Relaxed structures: Fm-3m HoAs(100) on Fm-3m CaS(100)

5 cells of HoAs(100) on 5 of CaS(100), with [03-1] along [01-3]; the film is strained by −1.4% and −1.4% in the plane and +0.6% along its normal. The learned potential PET-MAD placed the film on the substrate, for up to three pairs of terminations. DFT then relaxed up to 6 Å on each side of the interface, with the rest of the substrate held and the rest of the film rigid, and the same atoms of each slab alone.

The interface (20 As, 35 Ca, 20 Ho and 35 S atoms), relaxed in r2SCAN+rVV10:
110
Lattice="4.0193 8.0386 0 -8.0386 4.0193 0 0 0 43.2" pbc="T T F"
S -2.006 2.008 7
S -6.026 6.027 7
S -2.006 6.027 7
S 2.013 6.027 7
S -2.006 10.046 7
Ca -4.016 4.017 7.081
Ca 0.003 4.017 7.081
Ca -4.016 8.036 7.081
Ca 0.003 8.036 7.081
Ca -4.016 12.055 7.081
Ca -2.007 2.009 9.84
Ca -6.027 6.028 9.84
Ca -2.007 6.028 9.84
Ca 2.012 6.028 9.84
Ca -2.007 10.047 9.84
S 0 -0.001 9.874
S -4.019 4.019 9.874
S 0 4.019 9.874
S -4.019 8.038 9.874
S 0 8.038 9.874
Ca 0 0 12.697
S -2.01 2.01 12.697
Ca -4.019 4.019 12.697
Ca 0 4.019 12.697
S -6.029 6.029 12.697
S -2.01 6.029 12.697
S 2.01 6.029 12.697
Ca -4.019 8.039 12.697
Ca 0 8.039 12.697
S -2.01 10.048 12.697
S 0 0 15.539
Ca -2.01 2.01 15.539
S -4.019 4.019 15.539
S 0 4.019 15.539
Ca -6.029 6.029 15.539
Ca -2.01 6.029 15.539
Ca 2.01 6.029 15.539
S -4.019 8.039 15.539
S 0 8.039 15.539
Ca -2.01 10.048 15.539
Ca 0 0 18.381
S -2.01 2.01 18.381
Ca -4.019 4.019 18.381
Ca 0 4.019 18.381
S -6.029 6.029 18.381
S -2.01 6.029 18.381
S 2.01 6.029 18.381
Ca -4.019 8.039 18.381
Ca 0 8.039 18.381
S -2.01 10.048 18.381
Ca -1.991 2.019 21.227
S -4.046 4.004 21.221
S 0.004 4.015 21.193
Ca -2 6.007 21.224
Ca 1.984 6.022 21.231
Ca -6.034 6.051 21.233
S -4 8.056 21.223
S -0.013 8.061 21.218
Ca -2.006 10.043 21.217
S -4.001 12.035 21.226
S -1.957 2.005 24.02
Ca -4.061 4.049 24.013
S -2.012 5.968 24.005
S 1.943 6.042 24.037
Ca -3.975 8.014 24.01
Ca 3.994 7.992 24.003
Ca 0.03 8.076 24.017
Ca -0.002 4.009 24.096
S -6.011 6.087 24.051
S -2.006 10.031 24.279
Ho -1.972 9.905 27.244
As 0.037 3.87 27.333
As -5.561 4.657 27.338
As -2.394 7.103 27.342
As 0.828 9.467 27.338
As -4.763 10.318 27.341
Ho -2.756 4.288 27.536
Ho 0.469 6.666 27.505
Ho -5.201 7.456 27.518
Ho -0.384 1.071 27.551
As -0.363 1.057 30.318
Ho 0.044 3.871 30.284
As -2.767 4.269 30.314
Ho -5.584 4.643 30.269
As 0.447 6.675 30.306
Ho -2.368 7.11 30.266
As -5.189 7.479 30.31
Ho 0.815 9.49 30.267
As -1.968 9.896 30.281
Ho -4.756 10.292 30.268
Ho -0.36 1.052 33.186
As 0.042 3.866 33.155
Ho -2.772 4.267 33.186
As -5.585 4.67 33.155
Ho 0.444 6.679 33.186
As -2.37 7.082 33.155
Ho -5.183 7.483 33.186
As 0.846 9.493 33.155
Ho -1.968 9.894 33.186
As -4.781 10.297 33.155
Ho 0.04 3.867 35.995
Ho -5.587 4.671 35.995
Ho -2.372 7.083 35.995
Ho 0.844 9.494 35.995
Ho -4.783 10.298 35.995
As -0.36 1.054 36.149
As -2.772 4.269 36.149
As 0.444 6.681 36.149
As -5.183 7.485 36.149
As -1.968 9.896 36.149

The strained slab of Fm-3m HoAs(100) alone (20 As and 20 Ho atoms), relaxed in r2SCAN+rVV10:
40
Lattice="4.0193 8.0386 0 -8.0386 4.0193 0 0 0 22.4" pbc="T T F"
As 0.043 3.865 6.811
As -5.584 4.668 6.811
As -2.369 7.08 6.811
As 0.847 9.492 6.811
As -4.78 10.296 6.811
Ho -0.359 1.051 6.982
Ho -2.771 4.267 6.982
Ho 0.444 6.678 6.982
Ho -5.183 7.482 6.982
Ho -1.967 9.894 6.982
Ho 0.043 3.863 9.749
Ho -5.584 4.667 9.749
Ho -2.369 7.079 9.749
Ho 0.847 9.49 9.749
Ho -4.78 10.294 9.749
As -0.359 1.05 9.791
As -2.771 4.265 9.791
As 0.445 6.677 9.791
As -5.182 7.481 9.791
As -1.967 9.892 9.791
As 0.043 3.862 12.642
As -5.584 4.666 12.642
As -2.368 7.077 12.642
As 0.847 9.489 12.642
As -4.78 10.293 12.642
Ho -0.359 1.047 12.673
Ho -2.77 4.263 12.673
Ho 0.445 6.674 12.673
Ho -5.182 7.478 12.673
Ho -1.966 9.89 12.673
Ho 0.041 3.863 15.482
Ho -5.585 4.667 15.482
Ho -2.37 7.078 15.482
Ho 0.845 9.49 15.482
Ho -4.782 10.294 15.482
As -0.359 1.049 15.636
As -2.77 4.265 15.636
As 0.445 6.676 15.636
As -5.182 7.48 15.636
As -1.966 9.892 15.636
